Relaxed structures from a DFT study of chd adsorbed on Mo(110)

They can include metastable forms and reference structures, such as a clean host or a free molecule. Learned potentials proposed many of the starting structures, and made any amorphous part.

A slab (C6H8Mo64), relaxed in rev-vdW-DF2 with the first 32 atoms held:
78
Lattice="10.9074 0 0 -3.6358 10.2836 0 0 0 25" pbc="T T F"
Mo 0 0 6
Mo 2.727 0 6
Mo 5.454 0 6
Mo 8.181 0 6
Mo -0.909 2.571 6
Mo 1.818 2.571 6
Mo 4.545 2.571 6
Mo 7.272 2.571 6
Mo -1.818 5.142 6
Mo 0.909 5.142 6
Mo 3.636 5.142 6
Mo 6.363 5.142 6
Mo -2.727 7.713 6
Mo 0 7.713 6
Mo 2.727 7.713 6
Mo 5.454 7.713 6
Mo 0.909 1.285 8.226
Mo 3.636 1.285 8.226
Mo 6.363 1.285 8.226
Mo 9.089 1.285 8.226
Mo 0 3.856 8.226
Mo 2.727 3.856 8.226
Mo 5.454 3.856 8.226
Mo 8.181 3.856 8.226
Mo -0.909 6.427 8.226
Mo 1.818 6.427 8.226
Mo 4.545 6.427 8.226
Mo 7.272 6.427 8.226
Mo -1.818 8.998 8.226
Mo 0.909 8.998 8.226
Mo 3.636 8.998 8.226
Mo 6.363 8.998 8.226
Mo 0.011 0.012 10.444
Mo 5.444 7.694 10.429
Mo 1.82 2.574 10.477
Mo 4.55 2.571 10.464
Mo 7.279 2.571 10.459
Mo 9.992 2.581 10.461
Mo 0.906 5.145 10.465
Mo 3.618 5.124 10.455
Mo 6.365 5.143 10.46
Mo 9.083 5.149 10.463
Mo -0.005 7.72 10.463
Mo 2.72 7.714 10.47
Mo 8.168 7.725 10.488
Mo -0.896 10.273 10.458
Mo 1.82 10.28 10.456
Mo 4.562 10.274 10.485
Mo 0.929 1.317 12.545
Mo 3.662 1.281 12.603
Mo 6.355 1.301 12.612
Mo 9.066 1.309 12.631
Mo 5.462 3.837 12.599
Mo -0.012 3.872 12.613
Mo 2.727 3.869 12.602
Mo 8.178 3.856 12.603
Mo -0.887 6.421 12.592
Mo 1.821 6.442 12.606
Mo 4.55 6.412 12.579
Mo -1.806 8.985 12.645
Mo 0.885 9.008 12.62
Mo 3.595 9.061 12.62
Mo 7.275 6.42 12.655
Mo 6.384 9.033 12.726
C 5.796 7.394 14.47
C 5.232 8.756 14.589
H 7.741 6.311 14.705
H 4.971 6.637 14.651
C -3.344 9.475 14.733
C 6.145 9.872 14.72
H 4.152 8.878 14.846
H 0.965 0.045 14.933
H 9.42 0.577 15.057
C 7.05 7.034 15.261
H -1.962 8.031 15.61
C 7.87 8.274 15.641
H 6.785 6.427 16.145
H 7.636 8.56 16.683

A slab (C6H8Mo64), relaxed in rev-vdW-DF2 with the first 32 atoms held:
78
Lattice="10.9074 0 0 -3.6358 10.2836 0 0 0 25" pbc="T T F"
Mo 0 0 6
Mo 2.727 0 6
Mo 5.454 0 6
Mo 8.181 0 6
Mo -0.909 2.571 6
Mo 1.818 2.571 6
Mo 4.545 2.571 6
Mo 7.272 2.571 6
Mo -1.818 5.142 6
Mo 0.909 5.142 6
Mo 3.636 5.142 6
Mo 6.363 5.142 6
Mo -2.727 7.713 6
Mo 0 7.713 6
Mo 2.727 7.713 6
Mo 5.454 7.713 6
Mo 0.909 1.285 8.226
Mo 3.636 1.285 8.226
Mo 6.363 1.285 8.226
Mo 9.089 1.285 8.226
Mo 0 3.856 8.226
Mo 2.727 3.856 8.226
Mo 5.454 3.856 8.226
Mo 8.181 3.856 8.226
Mo -0.909 6.427 8.226
Mo 1.818 6.427 8.226
Mo 4.545 6.427 8.226
Mo 7.272 6.427 8.226
Mo -1.818 8.998 8.226
Mo 0.909 8.998 8.226
Mo 3.636 8.998 8.226
Mo 6.363 8.998 8.226
Mo 0.921 5.153 10.443
Mo 7.252 10.276 10.445
Mo 2.71 0.012 10.472
Mo 5.451 -0.001 10.458
Mo -0.901 2.555 10.465
Mo 1.815 2.59 10.454
Mo 4.544 2.573 10.457
Mo 7.282 2.564 10.462
Mo -1.805 5.135 10.466
Mo 3.641 5.138 10.473
Mo 6.363 5.14 10.458
Mo -2.724 7.708 10.454
Mo 0 7.713 10.455
Mo 2.731 7.717 10.47
Mo 5.458 7.708 10.477
Mo 4.542 10.279 10.462
Mo 3.667 1.26 12.591
Mo 6.339 1.277 12.58
Mo 2.735 3.824 12.618
Mo 5.46 3.854 12.608
Mo 8.158 3.89 12.581
Mo -0.915 6.447 12.602
Mo 1.815 6.437 12.582
Mo 4.548 6.417 12.614
Mo 7.273 6.423 12.609
Mo -1.778 8.963 12.587
Mo 0.925 8.994 12.614
Mo 3.624 8.99 12.595
Mo 6.394 8.976 12.604
Mo 0.916 1.287 12.716
Mo 9.119 1.276 12.677
Mo -0.022 3.859 12.677
H 8.342 1.834 14.359
C 10.41 0.843 14.683
C 0.974 2.875 14.684
C 0.851 1.423 14.855
C -0.203 3.722 14.895
H 1.964 3.293 14.954
H 6.727 10.076 15.015
C 9.222 1.662 15.14
H 0.045 4.718 15.282
H 1.602 0.88 15.434
H 8.668 3.698 15.644
C 9.57 3.059 15.655
H 8.641 1.087 15.879
H -1.036 2.952 16.717

A slab (C6H8Mo64), relaxed in rev-vdW-DF2 with the first 32 atoms held:
78
Lattice="10.9074 0 0 -3.6358 10.2836 0 0 0 25" pbc="T T F"
Mo 0 0 6
Mo 2.727 0 6
Mo 5.454 0 6
Mo 8.181 0 6
Mo -0.909 2.571 6
Mo 1.818 2.571 6
Mo 4.545 2.571 6
Mo 7.272 2.571 6
Mo -1.818 5.142 6
Mo 0.909 5.142 6
Mo 3.636 5.142 6
Mo 6.363 5.142 6
Mo -2.727 7.713 6
Mo 0 7.713 6
Mo 2.727 7.713 6
Mo 5.454 7.713 6
Mo 0.909 1.285 8.226
Mo 3.636 1.285 8.226
Mo 6.363 1.285 8.226
Mo 9.089 1.285 8.226
Mo 0 3.856 8.226
Mo 2.727 3.856 8.226
Mo 5.454 3.856 8.226
Mo 8.181 3.856 8.226
Mo -0.909 6.427 8.226
Mo 1.818 6.427 8.226
Mo 4.545 6.427 8.226
Mo 7.272 6.427 8.226
Mo -1.818 8.998 8.226
Mo 0.909 8.998 8.226
Mo 3.636 8.998 8.226
Mo 6.363 8.998 8.226
Mo 0.005 0.009 10.463
Mo 2.725 0.003 10.46
Mo 8.172 0.01 10.455
Mo -0.909 2.571 10.462
Mo 1.815 2.575 10.477
Mo 4.551 2.563 10.46
Mo 7.266 2.567 10.454
Mo -1.819 5.142 10.452
Mo 3.632 5.13 10.458
Mo 6.342 5.15 10.48
Mo 0.902 5.151 10.46
Mo -2.712 7.712 10.454
Mo 0 7.711 10.451
Mo 2.748 7.703 10.488
Mo 5.455 7.721 10.466
Mo 1.821 10.28 10.458
Mo 0.916 1.29 12.607
Mo 3.636 1.281 12.604
Mo 6.353 1.275 12.617
Mo 9.075 1.284 12.606
Mo 8.195 3.825 12.596
Mo -0.014 3.853 12.609
Mo 2.699 3.863 12.566
Mo 5.473 3.857 12.625
Mo -0.907 6.416 12.62
Mo 1.762 6.428 12.59
Mo 7.359 6.365 12.609
Mo -1.816 8.99 12.601
Mo 0.857 9.023 12.598
Mo 3.531 9.021 12.648
Mo 6.358 9.029 12.556
Mo 4.63 6.494 12.81
C 4.959 5.163 14.658
C 5.874 6.303 14.671
C 3.818 7.612 14.703
H 5.513 4.184 14.757
H 6.977 6.186 14.822
C 5.257 7.589 14.756
H 3.387 8.647 14.794
H 5.86 8.508 14.893
H 2.017 6.422 14.988
H 3.072 4.396 15.407
C 3.01 6.579 15.478
C 3.762 5.237 15.604
H 2.753 6.971 16.481
H 4.122 5.11 16.642

A slab (C6H8Mo64), relaxed in rev-vdW-DF2 with the first 32 atoms held:
78
Lattice="10.9074 0 0 -3.6358 10.2836 0 0 0 25" pbc="T T F"
Mo 0 0 6
Mo 2.727 0 6
Mo 5.454 0 6
Mo 8.181 0 6
Mo -0.909 2.571 6
Mo 1.818 2.571 6
Mo 4.545 2.571 6
Mo 7.272 2.571 6
Mo -1.818 5.142 6
Mo 0.909 5.142 6
Mo 3.636 5.142 6
Mo 6.363 5.142 6
Mo -2.727 7.713 6
Mo 0 7.713 6
Mo 2.727 7.713 6
Mo 5.454 7.713 6
Mo 0.909 1.285 8.226
Mo 3.636 1.285 8.226
Mo 6.363 1.285 8.226
Mo 9.089 1.285 8.226
Mo 0 3.856 8.226
Mo 2.727 3.856 8.226
Mo 5.454 3.856 8.226
Mo 8.181 3.856 8.226
Mo -0.909 6.427 8.226
Mo 1.818 6.427 8.226
Mo 4.545 6.427 8.226
Mo 7.272 6.427 8.226
Mo -1.818 8.998 8.226
Mo 0.909 8.998 8.226
Mo 3.636 8.998 8.226
Mo 6.363 8.998 8.226
Mo 4.544 2.557 10.45
Mo 6.371 5.145 10.446
Mo -2.715 7.73 10.437
Mo 0.004 -0.001 10.456
Mo 2.73 0.003 10.471
Mo 1.82 2.573 10.458
Mo 7.262 2.571 10.453
Mo 9.99 2.581 10.459
Mo 0.908 5.143 10.459
Mo 3.645 5.136 10.467
Mo 9.072 5.155 10.483
Mo 0 7.708 10.469
Mo 2.729 7.712 10.457
Mo 5.47 7.702 10.473
Mo 1.823 10.281 10.473
Mo 4.544 10.279 10.457
Mo 0.904 1.279 12.607
Mo 3.615 1.287 12.59
Mo 6.367 1.272 12.615
Mo 9.116 1.254 12.573
Mo 0.032 3.849 12.582
Mo 2.715 3.852 12.597
Mo 5.476 3.855 12.646
Mo -0.911 6.433 12.609
Mo 1.813 6.422 12.603
Mo 4.5 6.472 12.621
Mo -1.812 8.993 12.598
Mo 0.919 8.994 12.606
Mo 3.643 8.992 12.612
Mo 6.374 9.003 12.59
Mo 8.19 3.815 12.678
Mo 7.279 6.425 12.723
H 8.897 3.709 14.495
C 5.739 5.615 14.59
C 6.613 3.295 14.659
C 5.471 4.192 14.797
H 4.868 6.287 14.817
C 7.074 6.135 14.91
H 6.401 2.249 14.956
C 7.958 3.783 15.192
H 4.564 3.875 15.318
H 7.069 7.172 15.274
C 7.918 5.202 15.758
H 8.312 3.06 15.948
H -1.962 5.59 15.857
H 7.489 5.147 16.78

A slab (C6H8Mo64), relaxed in rev-vdW-DF2 with the first 32 atoms held:
78
Lattice="10.9074 0 0 -3.6358 10.2836 0 0 0 25" pbc="T T F"
Mo 0 0 6
Mo 2.727 0 6
Mo 5.454 0 6
Mo 8.181 0 6
Mo -0.909 2.571 6
Mo 1.818 2.571 6
Mo 4.545 2.571 6
Mo 7.272 2.571 6
Mo -1.818 5.142 6
Mo 0.909 5.142 6
Mo 3.636 5.142 6
Mo 6.363 5.142 6
Mo -2.727 7.713 6
Mo 0 7.713 6
Mo 2.727 7.713 6
Mo 5.454 7.713 6
Mo 0.909 1.285 8.226
Mo 3.636 1.285 8.226
Mo 6.363 1.285 8.226
Mo 9.089 1.285 8.226
Mo 0 3.856 8.226
Mo 2.727 3.856 8.226
Mo 5.454 3.856 8.226
Mo 8.181 3.856 8.226
Mo -0.909 6.427 8.226
Mo 1.818 6.427 8.226
Mo 4.545 6.427 8.226
Mo 7.272 6.427 8.226
Mo -1.818 8.998 8.226
Mo 0.909 8.998 8.226
Mo 3.636 8.998 8.226
Mo 6.363 8.998 8.226
Mo 9.989 2.555 10.443
Mo 0.923 5.158 10.429
Mo 2.718 0.002 10.462
Mo 5.45 0.001 10.465
Mo 1.802 2.578 10.488
Mo 4.535 2.574 10.463
Mo 7.259 2.573 10.461
Mo -1.804 5.128 10.484
Mo 3.634 5.138 10.46
Mo 6.364 5.135 10.459
Mo -2.723 7.712 10.456
Mo -0.004 7.718 10.47
Mo 2.737 7.734 10.456
Mo 5.455 7.707 10.464
Mo -3.622 10.275 10.458
Mo 4.542 10.28 10.477
Mo 9.067 1.255 12.546
Mo 0.924 1.277 12.642
Mo 3.648 1.266 12.592
Mo 6.344 1.291 12.613
Mo 5.451 3.858 12.604
Mo 8.147 3.872 12.631
Mo -0.984 6.446 12.619
Mo 1.832 6.423 12.58
Mo 4.563 6.424 12.6
Mo 7.252 6.429 12.612
Mo -1.837 9.016 12.62
Mo 0.895 8.989 12.606
Mo 3.622 8.992 12.602
Mo 6.374 8.974 12.603
Mo -0.028 3.827 12.723
Mo 2.733 3.85 12.655
C 1.304 4.912 14.476
C -0.167 4.998 14.587
C -0.081 2.557 14.72
H 2.966 3.438 14.723
C -0.922 3.767 14.705
H 1.747 5.94 14.656
H -0.642 5.976 14.842
H 10.238 1.642 14.916
H 8.93 3.78 15.035
C 2.05 3.845 15.272
H 1.732 1.723 15.604
C 1.149 2.658 15.637
H 2.522 4.293 16.164
H 0.794 2.778 16.678
